Relaxed structures from a DFT study of CH3N(C)CH2CNCH2 adsorbed on Ni(111)

They can include metastable forms and reference structures, such as a clean host or a free molecule. Learned potentials proposed many of the starting structures, and made any amorphous part.

A slab (C5H7N2Ni64, net moment 37.1 μB), relaxed in rev-vdW-DF2 with the first 32 atoms held:
78
Lattice="9.8909 0 0 -4.9455 8.5658 0 0 0 22.5" pbc="T T F"
Ni 0 0 6
Ni 2.473 0 6
Ni 4.946 0 6
Ni 7.418 0 6
Ni -1.236 2.141 6
Ni 1.236 2.141 6
Ni 3.709 2.141 6
Ni 6.182 2.141 6
Ni -2.473 4.283 6
Ni 0 4.283 6
Ni 2.473 4.283 6
Ni 4.946 4.283 6
Ni -3.709 6.424 6
Ni -1.236 6.424 6
Ni 1.236 6.424 6
Ni 3.709 6.424 6
Ni 0 1.428 8.019
Ni 2.473 1.428 8.019
Ni 4.946 1.428 8.019
Ni 7.418 1.428 8.019
Ni -1.236 3.569 8.019
Ni 1.236 3.569 8.019
Ni 3.709 3.569 8.019
Ni 6.182 3.569 8.019
Ni -2.473 5.71 8.019
Ni 0 5.71 8.019
Ni 2.473 5.71 8.019
Ni 4.946 5.71 8.019
Ni -3.709 7.852 8.019
Ni -1.236 7.852 8.019
Ni 1.236 7.852 8.019
Ni 3.709 7.852 8.019
Ni 3.705 0.711 10.043
Ni 6.181 0.706 10.041
Ni 8.664 0.7 10.026
Ni 0.018 2.843 10.017
Ni 7.435 2.848 10.017
Ni 2.473 2.863 10.027
Ni 4.955 2.855 10.02
Ni -1.224 4.991 10.011
Ni 1.238 5.005 10.024
Ni 3.704 4.994 10.043
Ni 6.192 4.998 10.025
Ni -2.469 7.147 10.047
Ni -0.005 7.147 10.039
Ni 4.94 7.132 10.03
Ni 1.262 0.698 10.061
Ni 2.449 7.123 10.068
Ni 7.462 0.016 12.027
Ni -1.22 2.127 12.022
Ni 1.255 2.108 12.022
Ni 3.727 2.203 11.992
Ni 6.227 2.188 12.021
Ni 0.001 4.222 12.039
Ni 4.965 4.291 12.031
Ni 7.42 4.257 12.017
Ni -1.279 6.327 12.024
Ni 3.716 6.436 12.036
Ni 6.156 6.401 12.017
Ni -4.931 8.557 12.037
Ni 5.016 0.143 12.072
Ni 2.511 4.272 12.119
Ni 1.157 6.468 12.233
Ni -2.483 8.561 12.22
C 1.289 4.908 13.281
C -0.261 6.853 13.558
N -0.831 8.094 13.586
C -2.02 8.518 14.164
H 2.936 0.981 14.534
N 0.864 4.987 14.556
H -2.575 7.782 14.759
C -0.034 6.097 14.853
H 1.823 3.247 15.156
H -0.986 5.709 15.268
C 1.04 3.919 15.525
H 0.424 6.766 15.609
H 0.103 3.348 15.65
H 1.343 4.337 16.498

A slab (C5H7N2Ni64, net moment 37.1 μB), relaxed in rev-vdW-DF2 with the first 32 atoms held:
78
Lattice="9.8909 0 0 -4.9455 8.5658 0 0 0 22.5" pbc="T T F"
Ni 0 0 6
Ni 2.473 0 6
Ni 4.946 0 6
Ni 7.418 0 6
Ni -1.236 2.141 6
Ni 1.236 2.141 6
Ni 3.709 2.141 6
Ni 6.182 2.141 6
Ni -2.473 4.283 6
Ni 0 4.283 6
Ni 2.473 4.283 6
Ni 4.946 4.283 6
Ni -3.709 6.424 6
Ni -1.236 6.424 6
Ni 1.236 6.424 6
Ni 3.709 6.424 6
Ni 0 1.428 8.019
Ni 2.473 1.428 8.019
Ni 4.946 1.428 8.019
Ni 7.418 1.428 8.019
Ni -1.236 3.569 8.019
Ni 1.236 3.569 8.019
Ni 3.709 3.569 8.019
Ni 6.182 3.569 8.019
Ni -2.473 5.71 8.019
Ni 0 5.71 8.019
Ni 2.473 5.71 8.019
Ni 4.946 5.71 8.019
Ni -3.709 7.852 8.019
Ni -1.236 7.852 8.019
Ni 1.236 7.852 8.019
Ni 3.709 7.852 8.019
Ni 1.253 0.706 10.017
Ni 3.728 0.705 10.023
Ni 6.186 0.713 10.033
Ni 8.66 0.71 10.024
Ni 2.482 2.846 10.015
Ni 0.006 2.852 10.018
Ni 7.42 2.858 10.031
Ni -1.242 5 10.026
Ni 1.238 4.995 10.016
Ni 6.167 4.994 10.047
Ni -2.446 7.13 10.032
Ni 4.952 7.14 10.02
Ni 4.946 2.879 10.068
Ni 3.712 4.997 10.053
Ni 0.027 7.123 10.057
Ni 2.483 7.129 10.058
Ni 2.492 0.006 12.023
Ni 4.971 0.005 12.032
Ni 7.421 0.04 12.021
Ni 0.032 0.051 12.018
Ni 1.225 2.117 12.016
Ni 3.706 2.103 12.018
Ni 6.179 2.147 12.04
Ni 8.649 2.143 12.025
Ni 2.405 4.176 12.022
Ni -0.053 4.253 12.05
Ni 7.382 4.268 12.026
Ni -3.655 6.465 11.99
Ni -1.248 6.437 12.134
Ni 3.806 6.545 12.075
Ni 4.937 4.27 12.237
Ni 1.34 6.357 12.215
C -0.057 5.714 13.288
C 2.432 5.321 13.542
N 3.798 5.465 13.602
C 4.739 4.651 14.199
H 5.645 5.154 14.546
N 0.248 5.404 14.561
H 4.37 3.808 14.796
C 1.662 5.193 14.846
H -1.729 5.382 15.19
H 1.805 4.191 15.299
C -0.747 5.067 15.564
H 2.021 5.951 15.57
H -0.761 3.979 15.748
H -0.529 5.592 16.507

A slab (C5H7N2Ni64, net moment 36.8 μB), relaxed in rev-vdW-DF2 with the first 32 atoms held:
78
Lattice="9.8909 0 0 -4.9455 8.5658 0 0 0 22.5" pbc="T T F"
Ni 0 0 6
Ni 2.473 0 6
Ni 4.946 0 6
Ni 7.418 0 6
Ni -1.236 2.141 6
Ni 1.236 2.141 6
Ni 3.709 2.141 6
Ni 6.182 2.141 6
Ni -2.473 4.283 6
Ni 0 4.283 6
Ni 2.473 4.283 6
Ni 4.946 4.283 6
Ni -3.709 6.424 6
Ni -1.236 6.424 6
Ni 1.236 6.424 6
Ni 3.709 6.424 6
Ni 0 1.428 8.019
Ni 2.473 1.428 8.019
Ni 4.946 1.428 8.019
Ni 7.418 1.428 8.019
Ni -1.236 3.569 8.019
Ni 1.236 3.569 8.019
Ni 3.709 3.569 8.019
Ni 6.182 3.569 8.019
Ni -2.473 5.71 8.019
Ni 0 5.71 8.019
Ni 2.473 5.71 8.019
Ni 4.946 5.71 8.019
Ni -3.709 7.852 8.019
Ni -1.236 7.852 8.019
Ni 1.236 7.852 8.019
Ni 3.709 7.852 8.019
Ni 1.23 0.707 10.018
Ni 3.715 0.71 10.025
Ni 6.189 0.712 10.032
Ni 8.646 0.704 10.024
Ni 0.004 2.847 10.017
Ni 2.48 2.852 10.018
Ni 4.958 2.857 10.03
Ni 1.246 4.995 10.018
Ni 3.726 4.998 10.025
Ni 6.208 4.994 10.046
Ni -2.469 7.14 10.022
Ni 4.93 7.13 10.029
Ni 7.432 2.879 10.066
Ni -1.227 4.998 10.054
Ni 0 7.129 10.059
Ni 2.457 7.122 10.055
Ni 4.958 0.041 12.021
Ni 7.408 0.003 12.035
Ni 9.886 0.005 12.023
Ni 2.456 0.052 12.018
Ni -1.213 2.102 12.019
Ni 1.267 2.118 12.016
Ni 3.735 2.144 12.025
Ni 6.206 2.145 12.039
Ni 0.085 4.176 12.03
Ni 4.999 4.266 12.025
Ni 6.146 6.465 11.99
Ni 2.542 4.252 12.05
Ni 3.744 6.435 12.13
Ni -1.314 6.547 12.08
Ni -2.448 4.274 12.226
Ni 1.154 6.359 12.214
C 2.556 5.717 13.286
C 0.069 5.329 13.546
N -1.296 5.475 13.608
C -2.237 4.646 14.185
H 6.747 5.141 14.541
N 2.255 5.411 14.56
H -1.866 3.794 14.77
C 0.84 5.21 14.85
H 4.232 5.385 15.19
H 0.692 4.214 15.313
C 3.252 5.061 15.558
H 0.486 5.978 15.566
H 3.27 3.97 15.724
H 3.031 5.569 16.509

A slab (C5H7N2Ni64, net moment 36.2 μB), relaxed in rev-vdW-DF2 with the first 32 atoms held:
78
Lattice="9.8909 0 0 -4.9455 8.5658 0 0 0 22.5" pbc="T T F"
Ni 0 0 6
Ni 2.473 0 6
Ni 4.946 0 6
Ni 7.418 0 6
Ni -1.236 2.141 6
Ni 1.236 2.141 6
Ni 3.709 2.141 6
Ni 6.182 2.141 6
Ni -2.473 4.283 6
Ni 0 4.283 6
Ni 2.473 4.283 6
Ni 4.946 4.283 6
Ni -3.709 6.424 6
Ni -1.236 6.424 6
Ni 1.236 6.424 6
Ni 3.709 6.424 6
Ni 0 1.428 8.019
Ni 2.473 1.428 8.019
Ni 4.946 1.428 8.019
Ni 7.418 1.428 8.019
Ni -1.236 3.569 8.019
Ni 1.236 3.569 8.019
Ni 3.709 3.569 8.019
Ni 6.182 3.569 8.019
Ni -2.473 5.71 8.019
Ni 0 5.71 8.019
Ni 2.473 5.71 8.019
Ni 4.946 5.71 8.019
Ni -3.709 7.852 8.019
Ni -1.236 7.852 8.019
Ni 1.236 7.852 8.019
Ni 3.709 7.852 8.019
Ni 1.249 0.712 10.036
Ni 3.713 0.717 10.004
Ni 6.198 0.726 10.02
Ni 8.662 0.722 10.027
Ni -0.001 2.848 10.028
Ni 2.484 2.847 10.034
Ni 4.962 2.851 10.045
Ni -1.241 4.984 10.047
Ni 1.242 4.986 10.023
Ni 3.724 4.993 10.029
Ni -2.469 7.139 10.012
Ni 0.003 7.114 10.006
Ni 2.484 7.142 10.021
Ni 7.406 2.865 10.102
Ni 6.204 4.992 10.059
Ni 4.967 7.132 10.052
Ni -0.008 0.035 12.025
Ni -1.235 2.143 12.049
Ni 1.243 2.156 12.029
Ni 0.043 4.266 12.017
Ni 2.489 4.283 12.031
Ni 4.948 4.303 12.021
Ni -1.175 6.449 12.034
Ni 1.282 6.409 12.001
Ni 3.711 6.427 12.027
Ni 0.039 8.538 11.976
Ni 2.512 8.553 12.023
Ni 2.463 0.049 12.082
Ni 3.721 2.169 12.095
Ni 6.155 6.46 12.093
Ni 6.171 2.135 12.243
Ni -2.427 4.263 12.242
C 4.882 1.247 13.281
N -2.525 6.441 13.547
C -1.82 7.615 13.529
C -2.272 5.13 14.05
N 4.526 0.866 14.522
H 6.754 4.714 14.584
H -1.314 5.009 14.576
C -1.1 8.148 14.754
H -0.358 7.4 15.101
H 5.318 2.598 15.354
H -1.835 8.296 15.567
C 4.859 1.662 15.695
H 5.573 1.126 16.343
H 3.949 1.89 16.273

A slab (C5H7N2Ni64, net moment 37.2 μB), relaxed in rev-vdW-DF2 with the first 32 atoms held:
78
Lattice="9.8909 0 0 -4.9455 8.5658 0 0 0 22.5" pbc="T T F"
Ni 0 0 6
Ni 2.473 0 6
Ni 4.946 0 6
Ni 7.418 0 6
Ni -1.236 2.141 6
Ni 1.236 2.141 6
Ni 3.709 2.141 6
Ni 6.182 2.141 6
Ni -2.473 4.283 6
Ni 0 4.283 6
Ni 2.473 4.283 6
Ni 4.946 4.283 6
Ni -3.709 6.424 6
Ni -1.236 6.424 6
Ni 1.236 6.424 6
Ni 3.709 6.424 6
Ni 0 1.428 8.019
Ni 2.473 1.428 8.019
Ni 4.946 1.428 8.019
Ni 7.418 1.428 8.019
Ni -1.236 3.569 8.019
Ni 1.236 3.569 8.019
Ni 3.709 3.569 8.019
Ni 6.182 3.569 8.019
Ni -2.473 5.71 8.019
Ni 0 5.71 8.019
Ni 2.473 5.71 8.019
Ni 4.946 5.71 8.019
Ni -3.709 7.852 8.019
Ni -1.236 7.852 8.019
Ni 1.236 7.852 8.019
Ni 3.709 7.852 8.019
Ni 1.247 0.722 10.049
Ni 3.71 0.723 10.044
Ni 6.182 0.711 10.027
Ni 8.662 0.707 10.016
Ni 0.009 2.848 10.024
Ni 4.943 2.854 10.037
Ni 7.425 2.865 10.028
Ni -1.222 4.996 10.016
Ni 1.26 4.994 10.034
Ni 3.709 4.989 10.044
Ni 6.186 4.996 10.033
Ni -2.458 7.136 10.041
Ni -0.008 7.125 10.046
Ni 2.477 7.135 10.018
Ni 4.962 7.137 10.021
Ni 2.463 2.851 10.056
Ni 6.205 2.126 12.019
Ni 8.624 2.084 11.993
Ni 4.992 4.288 12.043
Ni -3.714 6.439 12.026
Ni 1.27 6.474 12.009
Ni 3.737 6.465 12.009
Ni -4.939 8.553 12.035
Ni -2.47 8.559 12.035
Ni 0.005 8.562 12.03
Ni 2.475 8.565 12.027
Ni 3.736 2.127 12.073
Ni 0.076 4.242 12.062
Ni -2.467 4.273 12.073
Ni 2.536 4.339 12.113
Ni 1.162 2.095 12.159
Ni -1.224 6.416 12.152
C -1.162 4.927 13.261
C 0.971 3.345 13.628
C 3.402 3.386 13.78
H 3.466 2.265 13.934
N 2.153 3.945 14.008
H 4.22 3.922 14.282
N -0.981 4.569 14.546
H -0.713 2.483 14.694
C -0.096 3.403 14.737
H -2.517 5.77 15.278
C -1.961 4.874 15.579
H 0.381 3.475 15.729
H 7.222 4.034 15.705
H -1.449 5.06 16.534
